Relaxed point defects in AlCuP2Se6 (R3)

Each is one defect in a periodic cell, named by the atoms that it adds and removes. Nearby atoms may have rearranged, and its site needn't be the most stable one. Unless it was free, the lattice is the bulk crystal's, which may come from another functional.

Se in place of one Al atom (Al4Cu5P10Se31, charge -2, atomic moments summing to 0.7 μB), loosely relaxed in r2SCAN+rVV10:
50
Lattice="0 -7.2766 -6.709 9.4526 -5.4574 0 -3.1509 -9.0957 6.709" pbc="T T T"
Se 2.44 -7.398 -5.487
Se 2.271 -10.995 -5.19
Se 8.62 -10.973 -5.139
Se 5.609 -9.297 -4.95
P 3.434 -9.196 -4.675
Al 3.126 -12.641 -3.47
Se 1.006 -7.843 -3.418
Cu 6.147 -10.816 -2.688
P 2.845 -8.948 -2.504
P 6.234 -14.422 -2.315
P 0.021 -3.642 -2.253
Cu 3.108 -5.414 -1.906
Se 7.391 -12.697 -1.772
Cu -0.103 -10.882 -1.791
Se 3.937 -10.931 -1.815
Se 4.319 -7.387 -1.774
Se 4.091 -14.35 -1.723
Se 1.199 -12.788 -1.68
Se 7.316 -8.902 -1.696
Se 7.054 -16.411 -1.641
Se -2.131 -14.302 -1.612
Se 0.851 -5.411 -1.345
Se 1.017 -9.021 -1.044
Se 8.212 -7.425 1.504
Se 2.002 -11.015 1.648
Se 4.998 -5.595 1.561
Se 2.118 -14.653 1.717
Se 5.282 -12.707 1.729
Se -0.99 -12.641 1.734
Se -1.092 -9.119 1.698
Se 2.029 -7.076 1.658
Se -1.21 -5.381 1.725
Se 5.246 -16.324 1.798
Se 5.01 -9.207 1.847
P 6.308 -18.24 2.217
P 3.156 -12.794 2.242
P 6.2 -7.332 2.177
P -0.1 -7.22 2.192
Al 3.19 -16.416 3.221
Al -0.042 -10.88 3.207
Al 6.249 -10.905 3.255
Cu 3.328 -9.051 3.803
P 3.131 -12.738 4.448
P -0.021 -7.255 4.383
Cu 6.251 -14.508 4.609
Se 1.047 -9.156 4.838
Se 4.331 -10.968 5.02
Se -1.903 -10.927 5.029
Se 3.98 -14.68 5.115
Se 1.015 -12.456 5.059

Se in place of one Al atom (Al4Cu5P10Se31, charge -4, atomic moments summing to 0.6 μB), loosely relaxed in r2SCAN+rVV10:
50
Lattice="0 -7.2766 -6.709 9.4526 -5.4574 0 -3.1509 -9.0957 6.709" pbc="T T T"
Se 2.328 -10.993 -5.175
Se 8.625 -10.963 -5.136
Se 5.643 -9.288 -5.024
P 3.467 -9.158 -4.68
Al 3.173 -12.588 -3.412
Se 1.048 -7.789 -3.396
Cu 6.208 -10.848 -2.768
P 2.765 -8.971 -2.538
P 6.234 -14.439 -2.352
P 0.011 -3.634 -2.227
Cu 3.08 -5.449 -1.867
Se 7.411 -12.736 -1.826
Se 4.061 -11.021 -1.77
Se 4.316 -7.424 -1.795
Se 7.063 -16.435 -1.673
Se 4.105 -14.39 -1.703
Se 1.211 -12.745 -1.661
Cu -0.083 -10.828 -1.695
Se 7.297 -8.932 -1.732
Se -2.121 -14.291 -1.622
Se 0.822 -5.359 -1.262
Se 0.896 -8.887 -0.957
Se -0.659 -16.508 1.134
Se 8.164 -7.429 1.45
Se 4.966 -5.635 1.543
Se 1.967 -11.04 1.588
Se 2.077 -14.662 1.724
Se 5.273 -12.716 1.743
Se -1.001 -12.611 1.74
Se -1.128 -9.099 1.744
Se 2.041 -7.033 1.682
Se -1.217 -5.378 1.722
Se 5.251 -16.302 1.827
Se 4.952 -9.236 1.844
P 6.186 -7.371 2.133
P 6.3 -18.235 2.239
P 3.136 -12.801 2.23
P -0.085 -7.208 2.2
Al 3.141 -16.462 3.208
Al -0.036 -10.857 3.205
Al 6.238 -10.889 3.239
Cu 3.378 -9.085 3.886
P 3.124 -12.754 4.434
P 0.002 -7.232 4.389
Cu 6.247 -14.495 4.621
Se 1.077 -9.152 4.801
Se 1.001 -12.474 5.032
Se 4.344 -11.001 5.027
Se -1.902 -10.912 5.032
Se 3.974 -14.689 5.108

Se in place of one P atom (Al5Cu5P9Se31, charge +1), loosely relaxed in r2SCAN+rVV10:
50
Lattice="0 -7.2766 -6.709 9.4526 -5.4574 0 -3.1509 -9.0957 6.709" pbc="T T T"
Se 8.528 -14.37 -5.059
Se 5.168 -12.763 -5.084
Se 8.493 -10.967 -5.053
Se 5.261 -9.065 -5.061
Se 2.002 -7.296 -5.053
Se 2.141 -11.008 -5.045
P 6.424 -14.46 -4.516
P 3.135 -9.111 -4.519
Al 3.184 -12.71 -3.502
Al 0.033 -7.218 -3.474
P 6.327 -14.549 -2.304
P 3.141 -9.104 -2.312
P -0.001 -3.623 -2.309
Cu 3.166 -16.364 -2.187
Cu -0.023 -10.909 -2.135
Cu 6.309 -10.924 -2.082
Cu 3.155 -5.471 -2.122
Se 4.207 -14.326 -1.69
Se 1.239 -12.824 -1.749
Se 7.58 -12.822 -1.651
Se 4.021 -11.041 -1.656
Se 1.029 -8.872 -1.658
Se 7.322 -8.859 -1.696
Se 4.406 -7.383 -1.68
Se 0.872 -5.562 -1.652
Se 7.152 -16.488 -1.637
Se 7.693 -10.468 1.525
Se 5.608 -9.215 1.49
Se -1.064 -12.528 1.605
Se -0.878 -9.411 1.587
Se 5.107 -16.361 1.663
Se 2.082 -14.649 1.7
Se 5.236 -12.672 1.713
Se 2.011 -10.995 1.697
Se 2.426 -7.273 1.678
Se 0.075 -7.264 1.936
P 6.271 -18.149 2.191
P 3.123 -12.799 2.242
Al 3.111 -16.407 3.181
Al 0.051 -10.952 3.282
Al 6.214 -11.035 3.365
P 0.025 -7.282 4.304
P 3.13 -12.777 4.445
Cu 6.273 -14.595 4.509
Se 0.89 -9.184 5.02
Se -2.08 -7.126 5.008
Se 4.012 -14.697 5.082
Se 1.011 -12.52 5.1
Se -1.902 -11.01 5.067
Se 4.367 -11.007 5.077

Se in place of one P atom (Al5Cu5P9Se31, charge -1), relaxed in r2SCAN+rVV10:
50
Lattice="0 -7.2766 -6.709 9.4526 -5.4574 0 -3.1509 -9.0957 6.709" pbc="T T T"
Se 2.254 -11.023 -5.072
Se 5.283 -8.937 -5.063
Se 8.397 -14.407 -5.015
Se 8.451 -11.048 -4.954
Se 1.973 -7.324 -5.043
Se 5.279 -12.619 -4.847
P 3.157 -9.103 -4.531
P 6.299 -14.494 -4.371
Al 3.187 -12.732 -3.445
Al 0.025 -7.308 -3.426
Cu -0.14 -11.095 -2.722
P 3.146 -9.1 -2.322
P 6.319 -14.557 -2.155
Cu 3.137 -5.439 -2.164
P -0.023 -3.674 -2.22
Cu 6.312 -10.973 -2.147
Se 1.207 -12.845 -1.76
Se 0.992 -9.044 -1.763
Se 4.399 -7.338 -1.696
Se 4.184 -14.321 -1.573
Se 4.028 -11.008 -1.624
Se 7.292 -8.899 -1.643
Se 0.878 -5.625 -1.594
Se 7.198 -16.47 -1.521
Se 7.59 -12.829 -1.548
Se 5.101 -16.531 1.63
Se 2.211 -14.605 1.618
Se 5.278 -12.519 1.63
Se 1.913 -10.915 1.648
Se 2.401 -7.14 1.684
Se -1.002 -12.897 1.813
Se 5.186 -9.042 1.828
Se -0.028 -7.21 1.767
Se -1.485 -9.427 1.943
Se -1.132 -4.96 1.92
P 3.145 -12.672 2.151
P 6.306 -18.273 2.27
Al 3.161 -16.347 3.223
Al -0.115 -10.965 3.194
Al 6.306 -10.832 3.266
Cu 6.546 -14.593 4.01
P 0.014 -7.28 4.207
P 3.186 -12.741 4.358
Cu 3.209 -9.064 4.361
Se 4.218 -14.639 4.89
Se 0.908 -9.188 4.883
Se 1.071 -12.522 5.046
Se 4.397 -10.997 5.035
Se -2.061 -7.086 4.965
Se -1.952 -11.071 5.169

Se in place of one P atom (Al5Cu5P9Se31, charge -3), loosely relaxed in r2SCAN+rVV10:
50
Lattice="0 -7.2766 -6.709 9.4526 -5.4574 0 -3.1509 -9.0957 6.709" pbc="T T T"
Se 2.173 -10.869 -4.978
Se 8.443 -14.43 -4.886
Se 8.459 -10.983 -4.912
Se 5.275 -8.947 -4.9
Se 5.175 -12.648 -4.834
Se 2.085 -7.179 -4.594
P 6.312 -14.45 -4.353
P 3.177 -9.065 -4.296
Al 2.988 -12.721 -3.405
Al -0.031 -7.272 -3.283
P 0.086 -3.603 -2.177
P 6.277 -14.599 -2.143
P 3.212 -9.133 -2.099
Cu 3.136 -5.54 -2.062
Se 1.207 -12.926 -1.851
Cu 0.131 -10.924 -1.897
Cu 6.361 -10.912 -1.921
Se 7.279 -16.552 -1.636
Se 4.152 -14.413 -1.621
Se 7.387 -8.859 -1.572
Se 7.564 -12.866 -1.501
Se 4.084 -11.068 -1.531
Se 1.086 -8.863 -1.467
Se 4.474 -7.365 -1.514
Se 0.864 -5.583 -1.516
Se -0.767 -15.525 -0.874
Se 5.266 -12.547 1.527
Se -0.815 -9.216 1.532
Se 1.906 -11.031 1.583
Se -1.059 -5.494 1.586
Se 2.213 -14.701 1.668
Se -1.025 -12.688 1.747
Se 2.124 -7.119 1.688
Se 5.151 -16.38 1.794
Se 5.31 -9.081 1.767
P 3.126 -12.763 2.144
P 6.347 -18.223 2.336
Cu 6.46 -14.433 2.462
P 0.036 -7.205 2.718
Al 6.539 -10.836 3.14
Al -0.045 -10.804 3.268
Cu 3.341 -8.725 3.266
Al 3.165 -16.301 3.374
Se 6.944 -12.938 4.437
P 3.113 -12.712 4.366
Se 1.143 -9.122 4.672
Se 4.178 -10.833 4.791
Se 0.956 -12.548 4.95
Se 3.993 -14.596 5.081
Se -1.956 -10.885 5.134

Se in place of one P atom (Al5Cu5P9Se31, charge -5, atomic moments summing to 1.4 μB), loosely relaxed in r2SCAN+rVV10:
50
Lattice="0 -7.2766 -6.709 9.4526 -5.4574 0 -3.1509 -9.0957 6.709" pbc="T T T"
Se 2.361 -10.832 -5.053
Se 8.444 -14.53 -4.983
Se 8.578 -11.037 -4.963
Se 5.262 -8.931 -4.907
Se 2.032 -7.232 -4.853
Se 5.488 -12.484 -4.802
P 6.304 -14.511 -4.445
P 3.177 -8.99 -4.184
Al 3.102 -12.602 -3.453
Cu -0.361 -11.127 -3.305
Al 0.043 -7.423 -3.347
Cu 6.207 -11.016 -2.437
P 6.211 -14.587 -2.24
P 0.027 -3.741 -2.214
Se 1.082 -12.883 -2.133
Se 0.705 -9.399 -1.975
Se 3.991 -14.476 -1.86
P 3.05 -9.01 -1.941
Cu 3.215 -5.529 -1.784
Se -2.1 -14.245 -1.651
Se 7.342 -9.009 -1.708
Se 4.74 -7.272 -1.666
Se 7.11 -16.504 -1.634
Se 7.454 -12.847 -1.6
Se 3.989 -11.06 -1.611
Se 0.899 -5.711 -1.566
Se 2.878 -6.655 1.212
Se 0.951 -7.953 1.308
Se 5.134 -16.553 1.637
Se 2.282 -14.659 1.601
Se 5.194 -12.449 1.621
Se 5.32 -9.103 1.692
Se -0.902 -12.659 1.812
Se 1.886 -10.299 1.773
Se -1.217 -5.552 1.894
P 3.035 -12.628 2.102
Se -1.62 -9.13 2.232
P 6.419 -18.248 2.273
Al 3.219 -16.311 3.245
Al 6.267 -10.956 3.33
Al -0.111 -10.691 3.308
P -0.315 -7.331 3.478
Cu 2.855 -9.274 4.068
Cu 6.508 -14.54 4.292
P 3.152 -12.773 4.287
Se 4.259 -14.612 4.937
Se 1.062 -12.528 5.038
Se 4.251 -10.975 4.972
Se 0.683 -9.057 4.983
Se -1.935 -11.129 5.228

Se in place of one P atom (Al5Cu5P9Se31, charge -7), relaxed in r2SCAN+rVV10:
50
Lattice="0 -7.2766 -6.709 9.4526 -5.4574 0 -3.1509 -9.0957 6.709" pbc="T T T"
Se 8.234 -14.247 -5.168
Se 2.294 -10.92 -5.108
Se 5.356 -8.876 -5.114
Se 1.997 -7.295 -5.021
Se 5.075 -12.654 -4.856
Se 8.522 -11.002 -4.873
P 6.198 -14.482 -4.401
P 3.258 -9.036 -4.398
Al 0.045 -7.4 -3.405
Al 2.984 -12.544 -3.304
Cu -0.556 -11.5 -2.839
Se 0.555 -9.48 -2.287
P 6.227 -14.511 -2.168
P 3.016 -8.792 -2.166
P 0.123 -3.766 -2.169
Cu 6.235 -10.819 -1.937
Cu 3.216 -5.556 -1.883
Se -2.143 -14.226 -1.653
Se 1.141 -12.861 -1.721
Se 7.42 -8.836 -1.665
Se 4.802 -7.261 -1.682
Se 4.084 -14.24 -1.589
Se 7.488 -12.743 -1.631
Se 3.94 -10.836 -1.644
Se 6.96 -16.478 -1.459
Se 1.012 -5.992 -1.316
Se 1.308 -8.232 0.011
Se 2.247 -14.637 1.591
Se 5.24 -12.492 1.589
Se 1.859 -10.937 1.609
Se 5.167 -16.464 1.664
Se -0.974 -12.7 1.822
Se 5.244 -9.098 1.797
Se -1.094 -5.394 1.86
P 3.109 -12.675 2.116
Se -1.276 -9.114 2.06
Se 2.148 -7.331 2.217
P 6.372 -18.205 2.363
Al 3.253 -16.311 3.22
Al 6.434 -10.93 3.286
Al -0.096 -10.752 3.334
P -0.062 -7.292 3.579
Cu 6.668 -14.484 3.999
Cu 2.976 -8.886 4.198
P 3.159 -12.693 4.312
Se 4.365 -14.506 4.792
Se 4.234 -10.844 4.852
Se 1.029 -12.554 5.027
Se 0.76 -9.148 5.005
Se -1.948 -11.02 5.164

Se in place of one P atom (Al5Cu5P9Se31, charge -2, atomic moments summing to 0.7 μB), loosely relaxed in r2SCAN+rVV10:
50
Lattice="0 -7.2766 -6.709 9.4526 -5.4574 0 -3.1509 -9.0957 6.709" pbc="T T T"
Se 2.21 -10.864 -5.017
Se 8.461 -14.44 -4.895
Se 5.226 -12.633 -4.887
Se 8.482 -10.964 -4.915
Se 5.291 -8.961 -4.889
Se 2.094 -7.167 -4.598
P 6.329 -14.455 -4.38
P 3.189 -9.057 -4.304
Al 3.08 -12.71 -3.473
Al -0.033 -7.264 -3.291
P 6.271 -14.582 -2.169
P 0.08 -3.601 -2.176
P 3.187 -9.153 -2.106
Cu 3.13 -5.568 -2.074
Se 1.161 -12.933 -1.986
Cu 0.071 -10.937 -2.045
Cu 6.328 -10.926 -1.919
Se 4.149 -14.452 -1.664
Se 7.233 -16.534 -1.62
Se 4.038 -11.112 -1.55
Se 7.376 -8.878 -1.577
Se 7.557 -12.865 -1.505
Se 1.052 -8.904 -1.483
Se 4.451 -7.401 -1.495
Se 0.855 -5.584 -1.516
Se -0.757 -15.465 -0.875
Se 5.262 -12.549 1.528
Se 1.938 -10.993 1.616
Se -1.066 -5.476 1.645
Se 2.208 -14.687 1.658
Se -1.012 -12.599 1.734
Se -0.785 -9.114 1.702
Se 2.146 -7.123 1.664
Se 5.144 -16.366 1.795
Se 5.337 -9.101 1.751
P 3.123 -12.76 2.163
P 6.358 -18.197 2.331
Cu 6.447 -14.434 2.474
P 0.128 -7.081 2.726
Al 6.475 -10.87 3.192
Cu 3.343 -8.779 3.226
Al -0.008 -10.82 3.347
Al 3.148 -16.312 3.372
P 3.107 -12.733 4.383
Se 6.885 -12.94 4.516
Se 1.17 -9.146 4.745
Se 4.172 -10.854 4.819
Se 0.96 -12.588 4.993
Se 3.966 -14.629 5.081
Se -1.958 -10.918 5.152

Se in place of one P atom (Al5Cu5P9Se31, charge -6, atomic moments summing to 0.7 μB), loosely relaxed in r2SCAN+rVV10:
50
Lattice="0 -7.2766 -6.709 9.4526 -5.4574 0 -3.1509 -9.0957 6.709" pbc="T T T"
Se 8.233 -14.262 -5.173
Se 2.291 -10.913 -5.092
Se 5.316 -8.898 -5.043
Se 1.995 -7.272 -5.012
Se 5.045 -12.676 -4.881
Se 8.509 -10.997 -4.894
P 6.197 -14.488 -4.42
P 3.213 -9.023 -4.363
Al 0.036 -7.389 -3.416
Al 3.003 -12.527 -3.293
Cu -0.535 -11.455 -2.87
Se 0.581 -9.454 -2.288
P 6.224 -14.513 -2.189
P 0.105 -3.754 -2.184
P 3.006 -8.832 -2.121
Cu 6.239 -10.827 -1.946
Cu 3.217 -5.525 -1.888
Se 1.117 -12.877 -1.759
Se 7.411 -8.841 -1.656
Se 4.772 -7.248 -1.676
Se 4.088 -14.255 -1.594
Se 7.489 -12.752 -1.637
Se 3.945 -10.865 -1.623
Se 6.988 -16.465 -1.483
Se 0.994 -5.904 -1.347
Se 1.415 -8.15 0.082
Se 2.235 -14.634 1.599
Se 5.236 -12.506 1.593
Se 1.872 -10.944 1.611
Se 5.157 -16.451 1.676
Se -0.987 -12.682 1.804
Se 5.252 -9.114 1.778
Se -1.072 -5.433 1.875
P 3.109 -12.684 2.129
Se -1.24 -9.094 2.055
Se 2.125 -7.349 2.248
P 6.358 -18.201 2.345
Al 3.233 -16.305 3.236
Al 6.416 -10.925 3.264
Al -0.077 -10.773 3.324
P -0.079 -7.3 3.55
Cu 6.638 -14.517 3.974
P 3.164 -12.699 4.326
Cu 2.985 -8.931 4.251
Se 4.354 -14.516 4.821
Se 4.279 -10.87 4.879
Se 1.039 -12.529 5.039
Se 0.751 -9.131 4.983
Se -2.092 -6.997 4.973
Se -1.942 -11.03 5.151
